Relaxed structures from a DFT study of these cases:
- Ga in place of one Si atom in the top plane of the Si-terminated NbSi2(10-12) surface
- Ga in place of one Si atom 0.4 Å below the Si-terminated NbSi2(10-12) surface
- Ga in place of one Si atom 1.9 Å below the Si-terminated NbSi2(10-12) surface
- Ga in place of one Si atom 4.1 Å below the Si-terminated NbSi2(10-12) surface

They can include metastable forms, forms that only their symmetry keeps from distorting, and reference structures, such as a clean host or a free molecule. Many lattices were held, and may come from another functional. Learned potentials proposed many of the starting structures, and made any amorphous part.

A slab (1 Ga, 24 Nb and 51 Si atoms), relaxed in rev-vdW-DF2 with the first 24 atoms held:
76
Lattice="9.6135 0 0 0 10.6258 0 0 0 23.9" pbc="T T F"
Si 1.15 6.619 5.537
Si 5.957 6.619 5.537
Si 3.553 10.208 5.5
Si 8.36 10.208 5.5
Si 2.403 2.51 5.987
Si 7.21 2.51 5.987
Si 3.657 5.579 6.362
Si 8.464 5.579 6.362
Nb 1.202 9.098 6.381
Nb 6.008 9.098 6.381
Nb 0 1.47 6.812
Nb 4.807 1.47 6.812
Nb 1.202 4.468 7.243
Nb 6.008 4.468 7.243
Si 3.657 7.987 7.262
Si 8.464 7.987 7.262
Si 2.403 0.43 7.637
Si 7.21 0.43 7.637
Si 3.553 3.358 8.124
Si 8.36 3.358 8.124
Si 1.15 6.947 8.087
Si 5.957 6.947 8.087
Si 0 9.874 8.573
Si 4.807 9.874 8.573
Si 1.251 2.304 8.931
Si 6.058 2.304 8.93
Nb 3.593 5.831 8.972
Nb 8.398 5.831 8.977
Nb 2.39 8.822 9.412
Nb 7.197 8.822 9.411
Nb 3.601 1.2 9.835
Nb 8.408 1.2 9.832
Si 1.244 4.713 9.828
Si 6.048 4.713 9.829
Si 4.794 7.795 10.222
Si 9.6 7.795 10.221
Si 1.137 0.092 10.721
Si 5.943 0.09 10.723
Si 3.556 3.692 10.695
Si 8.359 3.692 10.706
Si 2.387 6.615 11.157
Si 7.192 6.607 11.166
Nb 1.203 2.582 11.547
Nb 6.013 2.58 11.545
Si 3.651 9.694 11.556
Si 8.456 9.689 11.556
Nb 0.001 5.605 11.976
Nb 4.809 5.599 11.984
Si 3.672 1.486 12.442
Si 8.475 1.473 12.432
Nb 1.178 8.571 12.405
Nb 5.985 8.563 12.409
Si 7.187 4.539 12.842
Si 2.387 4.553 12.796
Si 1.179 0.398 13.333
Si 5.983 0.387 13.337
Si 3.53 7.467 13.27
Si 8.337 7.46 13.279
Si 0.001 3.339 13.792
Si 4.799 3.352 13.787
Nb 3.568 9.935 14.131
Nb 8.385 9.933 14.13
Si 1.184 6.482 14.314
Si 5.989 6.471 14.316
Nb 2.407 2.345 14.509
Nb 7.229 2.308 14.506
Nb 3.57 5.323 14.932
Nb 8.445 5.319 14.946
Si 1.197 8.973 15.031
Si 6.005 8.963 15.029
Si 0.066 1.33 15.309
Si 4.87 1.348 15.299
Si 1.181 4.388 15.699
Si 8.696 7.748 15.674
Si 3.845 7.756 15.665
Ga 5.976 4.347 15.877

A slab (1 Ga, 24 Nb and 51 Si atoms), relaxed in rev-vdW-DF2 with the first 24 atoms held:
76
Lattice="9.6135 0 0 0 10.6258 0 0 0 23.9" pbc="T T F"
Si 1.15 6.619 5.537
Si 5.957 6.619 5.537
Si 3.553 10.208 5.5
Si 8.36 10.208 5.5
Si 2.403 2.51 5.987
Si 7.21 2.51 5.987
Si 3.657 5.579 6.362
Si 8.464 5.579 6.362
Nb 1.202 9.098 6.381
Nb 6.008 9.098 6.381
Nb 0 1.47 6.812
Nb 4.807 1.47 6.812
Nb 1.202 4.468 7.243
Nb 6.008 4.468 7.243
Si 3.657 7.987 7.262
Si 8.464 7.987 7.262
Si 2.403 0.43 7.637
Si 7.21 0.43 7.637
Si 3.553 3.358 8.124
Si 8.36 3.358 8.124
Si 1.15 6.947 8.087
Si 5.957 6.947 8.087
Si 0 9.874 8.573
Si 4.807 9.874 8.573
Si 1.251 2.302 8.932
Si 6.058 2.301 8.931
Nb 3.593 5.833 8.976
Nb 8.399 5.831 8.972
Nb 2.389 8.823 9.412
Nb 7.196 8.824 9.411
Nb 3.599 1.198 9.832
Nb 8.408 1.201 9.846
Si 1.242 4.709 9.827
Si 6.051 4.712 9.826
Si 4.793 7.799 10.218
Si 9.599 7.799 10.217
Si 1.138 0.09 10.736
Si 5.94 0.091 10.725
Si 3.555 3.69 10.694
Si 8.359 3.692 10.697
Si 2.381 6.619 11.154
Si 7.192 6.616 11.153
Nb 1.208 2.582 11.547
Nb 6.014 2.58 11.55
Si 3.647 9.689 11.56
Si 8.453 9.683 11.556
Nb 0 5.598 11.978
Nb 4.807 5.61 11.967
Si 3.661 1.473 12.427
Nb 1.173 8.564 12.408
Nb 5.985 8.567 12.411
Si 8.475 1.463 12.471
Si 2.389 4.559 12.796
Si 7.186 4.559 12.797
Si 5.974 0.393 13.347
Si 8.334 7.448 13.272
Si 3.521 7.461 13.271
Si 1.169 0.387 13.376
Si 9.605 3.365 13.749
Si 4.792 3.345 13.78
Nb 3.568 9.93 14.139
Nb 8.349 9.901 14.119
Si 1.175 6.469 14.318
Si 5.976 6.473 14.299
Nb 2.432 2.361 14.491
Nb 7.172 2.37 14.499
Nb 3.594 5.31 14.938
Nb 8.399 5.295 14.949
Si 5.999 8.946 15.04
Si 1.179 8.982 15.03
Si 4.849 1.348 15.306
Ga 0.015 1.361 15.487
Si 1.156 4.335 15.693
Si 5.953 4.402 15.696
Si 3.876 7.742 15.667
Si 8.666 7.739 15.665

A slab (1 Ga, 24 Nb and 51 Si atoms), relaxed in rev-vdW-DF2 with the first 24 atoms held:
76
Lattice="9.6135 0 0 0 10.6258 0 0 0 23.9" pbc="T T F"
Si 1.15 6.619 5.537
Si 5.957 6.619 5.537
Si 3.553 10.208 5.5
Si 8.36 10.208 5.5
Si 2.403 2.51 5.987
Si 7.21 2.51 5.987
Si 3.657 5.579 6.362
Si 8.464 5.579 6.362
Nb 1.202 9.098 6.381
Nb 6.008 9.098 6.381
Nb 0 1.47 6.812
Nb 4.807 1.47 6.812
Nb 1.202 4.468 7.243
Nb 6.008 4.468 7.243
Si 3.657 7.987 7.262
Si 8.464 7.987 7.262
Si 2.403 0.43 7.637
Si 7.21 0.43 7.637
Si 3.553 3.358 8.124
Si 8.36 3.358 8.124
Si 1.15 6.947 8.087
Si 5.957 6.947 8.087
Si 0 9.874 8.573
Si 4.807 9.874 8.573
Si 1.251 2.305 8.933
Si 6.058 2.304 8.923
Nb 3.592 5.832 8.976
Nb 8.402 5.832 8.975
Nb 2.389 8.824 9.412
Nb 7.197 8.821 9.413
Nb 3.6 1.199 9.837
Nb 8.403 1.199 9.836
Si 1.246 4.713 9.831
Si 6.05 4.712 9.828
Si 4.792 7.797 10.221
Si 9.601 7.796 10.221
Si 1.132 0.091 10.727
Si 5.936 0.082 10.723
Si 3.563 3.691 10.708
Si 8.363 3.693 10.7
Si 2.383 6.616 11.162
Si 7.194 6.617 11.16
Nb 6.027 2.561 11.517
Nb 1.201 2.585 11.553
Si 3.645 9.691 11.563
Si 8.453 9.69 11.56
Nb 0.001 5.606 11.975
Nb 4.808 5.629 11.963
Si 3.647 1.471 12.442
Si 8.467 1.478 12.443
Nb 1.171 8.567 12.415
Nb 5.98 8.568 12.417
Si 7.175 4.541 12.807
Si 2.4 4.551 12.829
Si 1.168 0.389 13.344
Si 5.994 0.409 13.332
Si 3.515 7.452 13.297
Si 8.325 7.455 13.282
Si 9.606 3.341 13.789
Ga 4.79 3.38 13.754
Nb 3.562 9.926 14.137
Nb 8.374 9.924 14.138
Si 1.174 6.48 14.316
Si 5.97 6.475 14.312
Nb 2.367 2.33 14.527
Nb 7.236 2.342 14.539
Nb 8.403 5.305 14.945
Nb 3.581 5.343 15.001
Si 1.194 8.965 15.044
Si 5.996 8.992 15.043
Si 0.043 1.329 15.31
Si 4.878 1.297 15.298
Si 1.155 4.392 15.698
Si 5.98 4.423 15.728
Si 8.696 7.739 15.674
Si 3.888 7.767 15.691

A slab (1 Ga, 24 Nb and 51 Si atoms), relaxed in rev-vdW-DF2 with the first 24 atoms held:
76
Lattice="9.6135 0 0 0 10.6258 0 0 0 23.9" pbc="T T F"
Si 1.15 6.619 5.537
Si 5.957 6.619 5.537
Si 3.553 10.208 5.5
Si 8.36 10.208 5.5
Si 2.403 2.51 5.987
Si 7.21 2.51 5.987
Si 3.657 5.579 6.362
Si 8.464 5.579 6.362
Nb 1.202 9.098 6.381
Nb 6.008 9.098 6.381
Nb 0 1.47 6.812
Nb 4.807 1.47 6.812
Nb 1.202 4.468 7.243
Nb 6.008 4.468 7.243
Si 3.657 7.987 7.262
Si 8.464 7.987 7.262
Si 2.403 0.43 7.637
Si 7.21 0.43 7.637
Si 3.553 3.358 8.124
Si 8.36 3.358 8.124
Si 1.15 6.947 8.087
Si 5.957 6.947 8.087
Si 0 9.874 8.573
Si 4.807 9.874 8.573
Si 1.252 2.303 8.932
Si 6.057 2.306 8.932
Nb 3.594 5.829 8.973
Nb 8.402 5.832 8.974
Nb 2.393 8.825 9.409
Nb 7.184 8.814 9.374
Nb 3.601 1.198 9.836
Nb 8.407 1.224 9.824
Si 1.243 4.713 9.829
Si 6.057 4.716 9.831
Si 4.796 7.796 10.219
Si 9.608 7.797 10.219
Si 1.138 0.091 10.725
Si 5.957 0.079 10.726
Si 3.558 3.69 10.699
Si 8.365 3.696 10.702
Si 2.388 6.61 11.149
Si 7.196 6.635 11.156
Nb 6.014 2.578 11.55
Nb 1.21 2.582 11.553
Si 3.649 9.69 11.558
Ga 8.418 9.672 11.595
Nb 0.004 5.606 11.98
Nb 4.813 5.6 11.976
Si 3.666 1.472 12.44
Si 8.47 1.485 12.445
Nb 1.208 8.547 12.423
Nb 5.947 8.547 12.437
Si 2.39 4.553 12.802
Si 7.196 4.556 12.801
Si 1.173 0.378 13.344
Si 6.009 0.377 13.343
Si 3.518 7.443 13.285
Si 8.335 7.477 13.284
Si 4.805 3.339 13.788
Si 9.61 3.339 13.787
Nb 3.569 9.918 14.134
Nb 8.377 9.932 14.228
Si 1.179 6.474 14.313
Si 5.99 6.472 14.311
Nb 2.404 2.343 14.509
Nb 7.207 2.351 14.518
Nb 3.604 5.298 14.946
Nb 8.412 5.298 14.948
Si 1.211 8.96 15.054
Si 5.999 8.972 15.069
Si 0.061 1.335 15.309
Si 4.86 1.312 15.289
Si 1.178 4.391 15.691
Si 5.98 4.394 15.694
Si 3.906 7.736 15.676
Si 8.692 7.721 15.685
